Relaxed crystal structures

SrHfTa2O8 (P2/c), relaxed in HSE06:
{"group": "P2/c", "cell": {"a": 10.241, "b": 5.836, "c": 5.261, "beta": 86.82}, "sites": [["Sr", "2e", 0, 0.2236, 0.75], ["Hf", "2f", 0.5, 0.1715, 0.75], ["Ta", "4g", 0.2599, 0.3243, 0.276], ["O", "4g", 0.1443, 0.11, 0.3793], ["O", "4g", 0.1635, 0.4319, -0.0082], ["O", "4g", 0.3942, 0.1241, 0.0974], ["O", "4g", 0.3719, 0.624, 0.0829]]}

SrYb3F8 (Pm-3m), relaxed in HSE06:
{"group": "Pm-3m", "cell": {"a": 5.669}, "sites": [["Sr", "1a", 0, 0, 0], ["Yb", "3c", 0, 0.5, 0.5], ["F", "8g", 0.2532, 0.2532, 0.2532]]}

Sr3CdTa8O24 (P2), relaxed in HSE06:
{"group": "P2", "cell": {"a": 15.337, "b": 5.947, "c": 5.237, "beta": 90.44}, "sites": [["Cd", "1b", 0, 0.215, 0.5], ["Sr", "1a", 0, 0.8145, 0], ["Sr", "1d", 0.5, 0.7407, 0.5], ["Sr", "1c", 0.5, 0.293, 0], ["Ta", "2e", 0.1647, 0.3465, 0.0381], ["Ta", "2e", 0.1662, 0.695, 0.5397], ["Ta", "2e", 0.3291, 0.8389, 0.0461], ["Ta", "2e", 0.3281, 0.195, 0.5449], ["O", "2e", 0.0853, 0.1503, 0.1537], ["O", "2e", 0.0911, 0.91, 0.6313], ["O", "2e", 0.406, 0.628, 0.1347], ["O", "2e", 0.4052, 0.4055, 0.6353], ["O", "2e", 0.1021, 0.443, 0.7296], ["O", "2e", 0.1102, 0.6029, 0.2295], ["O", "2e", 0.3911, 0.9535, 0.7549], ["O", "2e", 0.3919, 0.0802, 0.2543], ["O", "2e", 0.2522, 0.1613, 0.8665], ["O", "2e", 0.2554, 0.874, 0.3688], ["O", "2e", 0.2403, 0.6578, 0.8651], ["O", "2e", 0.2413, 0.374, 0.3615]]}

Sr3CdTa8O24 (P-31m), relaxed in HSE06:
{"group": "P-31m", "cell": {"a": 5.299, "c": 20.819}, "sites": [["Cd", "1a", 0, 0, 0], ["Sr", "2e", 0, 0, 0.2431], ["Sr", "1b", 0, 0, 0.5], ["Ta", "4h", "1/3", "2/3", 0.1152], ["Ta", "4h", "1/3", "2/3", 0.3716], ["O", "6k", 0.3649, 0, 0.0647], ["O", "6k", 0.6158, 0, 0.1678], ["O", "6k", 0.3812, 0, 0.3191], ["O", "6k", 0.6185, 0, 0.4241]]}

Sr3LuTa7O22 (P312), relaxed in r2SCAN:
{"group": "P312", "cell": {"a": 6.321, "c": 12.383}, "sites": [["Ta", "1c", "1/3", "2/3", 0], ["Sr", "1e", "2/3", "1/3", 0], ["Lu", "1f", "2/3", "1/3", 0.5], ["Sr", "1d", "1/3", "2/3", 0.5], ["Sr", "1b", 0, 0, 0.5], ["Ta", "6l", 0.3525, -0.0026, 0.2492], ["O", "6l", 0.3779, 0.0348, 0.4056], ["O", "6l", 0.376, 0.9385, 0.0952], ["O", "6l", 0.7576, 0, 0.2463], ["O", "2i", "2/3", "1/3", 0.2255], ["O", "2h", "1/3", "2/3", 0.2801]]}

SrLu2O2F4 (P-3m1), relaxed in HSE06:
{"group": "P-3m1", "cell": {"a": 3.826, "c": 9.664}, "sites": [["Sr", "1a", 0, 0, 0], ["Lu", "2d", "1/3", "2/3", 0.3608], ["O", "2d", "1/3", "2/3", 0.5866], ["F", "2c", 0, 0, 0.2596], ["F", "2d", "1/3", "2/3", 0.1036]]}

SrIF (P4/nmm), relaxed in HSE06:
{"group": "P4/nmm", "origin": 2, "cell": {"a": 4.24, "c": 9.73}, "sites": [["Sr", "2c", 0.25, 0.25, 0.1385], ["F", "2a", 0.75, 0.25, 0], ["I", "2c", 0.25, 0.25, 0.6914]]}

Sr3CdTa8O24 (Pm), relaxed in HSE06:
{"group": "Pm", "cell": {"a": 11.105, "b": 7.597, "c": 5.555, "beta": 89.94}, "sites": [["Cd", "1a", 0.039, 0, 0.538], ["Sr", "1a", 0.5645, 0, 0.9723], ["Sr", "1b", 0.9881, 0.5, 0.4745], ["Sr", "1b", 0.483, 0.5, 0.0477], ["Ta", "2c", 0.167, 0.2506, 0.0434], ["Ta", "2c", 0.6653, 0.2551, 0.4763], ["Ta", "2c", 0.8828, 0.2446, 0.9743], ["Ta", "2c", 0.3809, 0.2447, 0.5442], ["O", "2c", 1.0008, 0.207, 0.2349], ["O", "2c", 0.5013, 0.2164, 0.291], ["O", "2c", 0.0468, 0.2734, 0.7867], ["O", "2c", 0.5477, 0.2841, 0.7299], ["O", "2c", 0.2388, 0.2012, 0.3659], ["O", "2c", 0.741, 0.1998, 0.1525], ["O", "2c", 0.8078, 0.3018, 0.656], ["O", "2c", 0.3097, 0.2999, 0.8677], ["O", "1a", 0.1731, 0, 0.9743], ["O", "1a", 0.6698, 0, 0.5417], ["O", "1b", 0.886, 0.5, 0.0416], ["O", "1b", 0.3792, 0.5, 0.4772], ["O", "1a", 0.8957, 0, 0.8569], ["O", "1a", 0.3969, 0, 0.6492], ["O", "1b", 0.1488, 0.5, 0.1389], ["O", "1b", 0.6537, 0.5, 0.3672]]}
